Relaxed structures from a DFT study of CHCHCHCHCCC adsorbed on Mo(110)

They can include metastable forms and reference structures, such as a clean host or a free molecule. Learned potentials proposed many of the starting structures, and made any amorphous part.

A slab (C7H4Mo64), relaxed in rev-vdW-DF2 with the first 32 atoms held:
75
Lattice="10.9074 0 0 -3.6358 10.2836 0 0 0 22.5" pbc="T T F"
Mo 0 0 6
Mo 2.727 0 6
Mo 5.454 0 6
Mo 8.181 0 6
Mo -0.909 2.571 6
Mo 1.818 2.571 6
Mo 4.545 2.571 6
Mo 7.272 2.571 6
Mo -1.818 5.142 6
Mo 0.909 5.142 6
Mo 3.636 5.142 6
Mo 6.363 5.142 6
Mo -2.727 7.713 6
Mo 0 7.713 6
Mo 2.727 7.713 6
Mo 5.454 7.713 6
Mo 0.909 1.285 8.226
Mo 3.636 1.285 8.226
Mo 6.363 1.285 8.226
Mo 9.089 1.285 8.226
Mo 0 3.856 8.226
Mo 2.727 3.856 8.226
Mo 5.454 3.856 8.226
Mo 8.181 3.856 8.226
Mo -0.909 6.427 8.226
Mo 1.818 6.427 8.226
Mo 4.545 6.427 8.226
Mo 7.272 6.427 8.226
Mo -1.818 8.998 8.226
Mo 0.909 8.998 8.226
Mo 3.636 8.998 8.226
Mo 6.363 8.998 8.226
Mo 5.486 0.005 10.439
Mo 1.812 2.554 10.431
Mo -1.81 5.125 10.444
Mo 5.458 7.741 10.439
Mo 2.721 0.01 10.465
Mo 8.185 -0.001 10.455
Mo 10.899 0.007 10.462
Mo 4.544 2.574 10.457
Mo 7.28 2.574 10.454
Mo 9.993 2.565 10.467
Mo 0.905 5.123 10.457
Mo 3.622 5.136 10.468
Mo 6.362 5.149 10.47
Mo -2.725 7.705 10.471
Mo 0.006 7.699 10.485
Mo 2.727 7.702 10.511
Mo 0.907 1.309 12.611
Mo 3.626 1.322 12.594
Mo 6.358 1.282 12.582
Mo 9.066 1.26 12.594
Mo 0.016 3.838 12.575
Mo 5.56 3.784 12.601
Mo 2.791 3.865 12.644
Mo 8.215 3.888 12.601
Mo 7.288 6.425 12.6
Mo 6.34 8.998 12.602
Mo 0.832 9.119 12.619
Mo 4.677 6.398 12.696
Mo -0.88 6.456 12.667
Mo -1.937 9.069 12.685
Mo 1.854 6.361 12.783
Mo 3.6 8.903 12.758
C -0.657 8.185 13.997
C 3.249 5.419 14.164
C 0.582 7.649 14.225
C 1.957 7.927 14.206
H 3.192 4.351 14.589
C 4.249 6.166 14.886
C 3.08 8.434 14.928
C 4.249 7.602 14.991
H 5.002 5.635 15.481
H 5.122 8.03 15.495
H 3.009 9.304 15.586

A slab (C7H4Mo64), relaxed in rev-vdW-DF2 with the first 32 atoms held:
75
Lattice="10.9074 0 0 -3.6358 10.2836 0 0 0 22.5" pbc="T T F"
Mo 0 0 6
Mo 2.727 0 6
Mo 5.454 0 6
Mo 8.181 0 6
Mo -0.909 2.571 6
Mo 1.818 2.571 6
Mo 4.545 2.571 6
Mo 7.272 2.571 6
Mo -1.818 5.142 6
Mo 0.909 5.142 6
Mo 3.636 5.142 6
Mo 6.363 5.142 6
Mo -2.727 7.713 6
Mo 0 7.713 6
Mo 2.727 7.713 6
Mo 5.454 7.713 6
Mo 0.909 1.285 8.226
Mo 3.636 1.285 8.226
Mo 6.363 1.285 8.226
Mo 9.089 1.285 8.226
Mo 0 3.856 8.226
Mo 2.727 3.856 8.226
Mo 5.454 3.856 8.226
Mo 8.181 3.856 8.226
Mo -0.909 6.427 8.226
Mo 1.818 6.427 8.226
Mo 4.545 6.427 8.226
Mo 7.272 6.427 8.226
Mo -1.818 8.998 8.226
Mo 0.909 8.998 8.226
Mo 3.636 8.998 8.226
Mo 6.363 8.998 8.226
Mo 0.021 0 10.447
Mo 8.207 0.018 10.424
Mo -1.811 5.128 10.444
Mo 3.616 5.118 10.434
Mo 2.736 0.015 10.451
Mo 5.452 0 10.478
Mo -0.904 2.573 10.462
Mo 1.813 2.565 10.468
Mo 4.545 2.57 10.455
Mo 7.27 2.565 10.46
Mo 0.893 5.134 10.463
Mo 6.36 5.121 10.45
Mo -2.715 7.71 10.475
Mo -0.003 7.719 10.513
Mo 2.73 7.707 10.479
Mo 5.451 7.712 10.472
Mo 0.893 1.282 12.601
Mo 3.62 1.299 12.614
Mo 6.355 1.31 12.598
Mo 9.084 1.279 12.578
Mo 2.761 3.841 12.595
Mo 8.22 3.838 12.611
Mo 0.012 3.885 12.6
Mo 5.459 3.855 12.609
Mo 7.361 6.357 12.599
Mo 3.59 9.096 12.618
Mo 4.612 6.342 12.656
Mo 1.849 6.439 12.663
Mo -1.868 9.039 12.678
Mo 6.315 8.958 12.678
Mo 0.835 9.07 12.738
Mo -0.886 6.428 12.75
C 2.182 8.145 14.003
C 3.433 7.603 14.21
C 4.819 7.793 14.205
C -1.178 7.71 14.438
C 7.24 7.813 14.51
H 7.217 6.657 14.57
C -2.364 8.351 14.89
C 5.952 8.395 14.853
H -0.279 7.924 15.037
H 5.857 9.177 15.613
H -2.329 9.117 15.676

A slab (C7H4Mo64), relaxed in rev-vdW-DF2 with the first 32 atoms held:
75
Lattice="10.9074 0 0 -3.6358 10.2836 0 0 0 22.5" pbc="T T F"
Mo 0 0 6
Mo 2.727 0 6
Mo 5.454 0 6
Mo 8.181 0 6
Mo -0.909 2.571 6
Mo 1.818 2.571 6
Mo 4.545 2.571 6
Mo 7.272 2.571 6
Mo -1.818 5.142 6
Mo 0.909 5.142 6
Mo 3.636 5.142 6
Mo 6.363 5.142 6
Mo -2.727 7.713 6
Mo 0 7.713 6
Mo 2.727 7.713 6
Mo 5.454 7.713 6
Mo 0.909 1.285 8.226
Mo 3.636 1.285 8.226
Mo 6.363 1.285 8.226
Mo 9.089 1.285 8.226
Mo 0 3.856 8.226
Mo 2.727 3.856 8.226
Mo 5.454 3.856 8.226
Mo 8.181 3.856 8.226
Mo -0.909 6.427 8.226
Mo 1.818 6.427 8.226
Mo 4.545 6.427 8.226
Mo 7.272 6.427 8.226
Mo -1.818 8.998 8.226
Mo 0.909 8.998 8.226
Mo 3.636 8.998 8.226
Mo 6.363 8.998 8.226
Mo 0 7.722 10.448
Mo -0.922 10.261 10.436
Mo 1.797 10.259 10.438
Mo 10.9 0.009 10.46
Mo 1.825 2.559 10.453
Mo 4.553 2.564 10.487
Mo 7.244 2.562 10.478
Mo 9.971 2.58 10.478
Mo 3.655 5.143 10.47
Mo 6.379 5.14 10.466
Mo -1.806 5.151 10.469
Mo 0.908 5.157 10.45
Mo -2.721 7.715 10.472
Mo 2.732 7.712 10.458
Mo 5.463 7.712 10.455
Mo 4.541 10.271 10.46
Mo 0.894 1.309 12.588
Mo 3.633 1.261 12.621
Mo 0.076 3.872 12.629
Mo -0.942 6.421 12.641
Mo 4.555 6.439 12.609
Mo 1.829 6.48 12.589
Mo 7.198 6.485 12.6
Mo -1.794 9.001 12.586
Mo 0.928 8.973 12.591
Mo 3.67 9.007 12.604
Mo 6.37 9.008 12.612
Mo 6.406 1.235 12.654
Mo 9.176 1.314 12.681
Mo 8.204 3.907 12.725
Mo 2.666 3.951 12.669
Mo 5.51 3.915 12.778
C 3.823 2.954 13.966
C 4.961 2.237 14.227
C -1.132 4.76 14.201
C 6.297 2.595 14.42
C 8.714 2.531 14.585
H 9.657 1.93 14.745
H -1.055 5.792 14.676
C 7.433 1.862 14.816
C 8.828 3.955 14.889
H 7.352 1.011 15.5
H 8.152 4.374 15.645

A slab (C7H4Mo64), relaxed in rev-vdW-DF2 with the first 32 atoms held:
75
Lattice="10.9074 0 0 -3.6358 10.2836 0 0 0 22.5" pbc="T T F"
Mo 0 0 6
Mo 2.727 0 6
Mo 5.454 0 6
Mo 8.181 0 6
Mo -0.909 2.571 6
Mo 1.818 2.571 6
Mo 4.545 2.571 6
Mo 7.272 2.571 6
Mo -1.818 5.142 6
Mo 0.909 5.142 6
Mo 3.636 5.142 6
Mo 6.363 5.142 6
Mo -2.727 7.713 6
Mo 0 7.713 6
Mo 2.727 7.713 6
Mo 5.454 7.713 6
Mo 0.909 1.285 8.226
Mo 3.636 1.285 8.226
Mo 6.363 1.285 8.226
Mo 9.089 1.285 8.226
Mo 0 3.856 8.226
Mo 2.727 3.856 8.226
Mo 5.454 3.856 8.226
Mo 8.181 3.856 8.226
Mo -0.909 6.427 8.226
Mo 1.818 6.427 8.226
Mo 4.545 6.427 8.226
Mo 7.272 6.427 8.226
Mo -1.818 8.998 8.226
Mo 0.909 8.998 8.226
Mo 3.636 8.998 8.226
Mo 6.363 8.998 8.226
Mo -0.9 2.579 10.448
Mo 1.837 2.568 10.428
Mo -0.006 7.74 10.446
Mo 5.441 7.708 10.445
Mo 2.711 0.002 10.469
Mo 5.446 0.002 10.464
Mo 10.882 0.025 10.494
Mo 4.544 2.569 10.45
Mo 7.271 2.566 10.466
Mo -1.806 5.145 10.476
Mo 3.639 5.141 10.458
Mo 6.362 5.149 10.451
Mo 0.919 5.187 10.459
Mo -2.709 7.716 10.479
Mo 2.708 7.713 10.463
Mo 4.532 10.268 10.456
Mo 3.609 1.283 12.611
Mo 6.28 1.345 12.607
Mo 0.139 3.787 12.556
Mo 2.74 3.839 12.602
Mo 5.439 3.869 12.619
Mo 1.823 6.446 12.573
Mo 4.559 6.417 12.588
Mo 7.204 6.465 12.613
Mo -1.771 8.93 12.645
Mo 0.887 8.984 12.609
Mo 3.654 9.068 12.614
Mo 0.972 1.207 12.741
Mo 8.091 3.916 12.656
Mo -0.968 6.341 12.739
Mo 6.411 8.965 12.66
Mo 9.012 1.343 12.753
C -1.232 4.723 14.017
C 5.117 9.976 14.161
C -0.613 2.106 14.263
C 9.71 3.383 14.253
H 4.146 9.548 14.592
C 0.376 1.333 14.934
C 6.259 9.475 14.866
C -3.38 10.172 14.908
H -2.57 9.63 15.413
H 6.164 8.593 15.511
H 1.123 1.78 15.598

A slab (C7H4Mo64), relaxed in rev-vdW-DF2 with the first 32 atoms held:
75
Lattice="10.9074 0 0 -3.6358 10.2836 0 0 0 22.5" pbc="T T F"
Mo 0 0 6
Mo 2.727 0 6
Mo 5.454 0 6
Mo 8.181 0 6
Mo -0.909 2.571 6
Mo 1.818 2.571 6
Mo 4.545 2.571 6
Mo 7.272 2.571 6
Mo -1.818 5.142 6
Mo 0.909 5.142 6
Mo 3.636 5.142 6
Mo 6.363 5.142 6
Mo -2.727 7.713 6
Mo 0 7.713 6
Mo 2.727 7.713 6
Mo 5.454 7.713 6
Mo 0.909 1.285 8.226
Mo 3.636 1.285 8.226
Mo 6.363 1.285 8.226
Mo 9.089 1.285 8.226
Mo 0 3.856 8.226
Mo 2.727 3.856 8.226
Mo 5.454 3.856 8.226
Mo 8.181 3.856 8.226
Mo -0.909 6.427 8.226
Mo 1.818 6.427 8.226
Mo 4.545 6.427 8.226
Mo 7.272 6.427 8.226
Mo -1.818 8.998 8.226
Mo 0.909 8.998 8.226
Mo 3.636 8.998 8.226
Mo 6.363 8.998 8.226
Mo 2.757 0.013 10.428
Mo 5.46 0.001 10.446
Mo 1.798 2.543 10.435
Mo -1.81 5.134 10.446
Mo 0.023 0.003 10.478
Mo 8.181 0.003 10.456
Mo 4.532 2.566 10.458
Mo 7.253 2.582 10.471
Mo 9.993 2.571 10.451
Mo 0.918 5.141 10.465
Mo 3.644 5.134 10.494
Mo 6.337 5.146 10.478
Mo -2.715 7.723 10.46
Mo 0 7.722 10.472
Mo 2.737 7.71 10.467
Mo 5.482 7.723 10.456
Mo 3.649 1.238 12.58
Mo 0.923 1.288 12.571
Mo 6.349 1.322 12.611
Mo 9.085 1.264 12.606
Mo 8.231 3.83 12.604
Mo -0.018 3.859 12.605
Mo 2.723 3.859 12.602
Mo 7.36 6.348 12.598
Mo -0.829 6.367 12.634
Mo 0.902 8.999 12.611
Mo 3.59 9.015 12.61
Mo 6.282 9.036 12.648
Mo 1.776 6.441 12.679
Mo 4.499 6.546 12.745
Mo -1.818 8.974 12.684
Mo 5.509 3.794 12.817
C 7.832 8.085 14.03
C 3.166 5.479 14.113
C 5.903 6.306 14.339
C 6.689 7.461 14.366
C 3.746 4.254 14.664
H 2.337 5.921 14.748
C 6.133 5.046 14.993
C 5.123 4.068 15.083
H 3.07 3.553 15.188
H 7.06 4.877 15.556
H 5.336 3.163 15.654
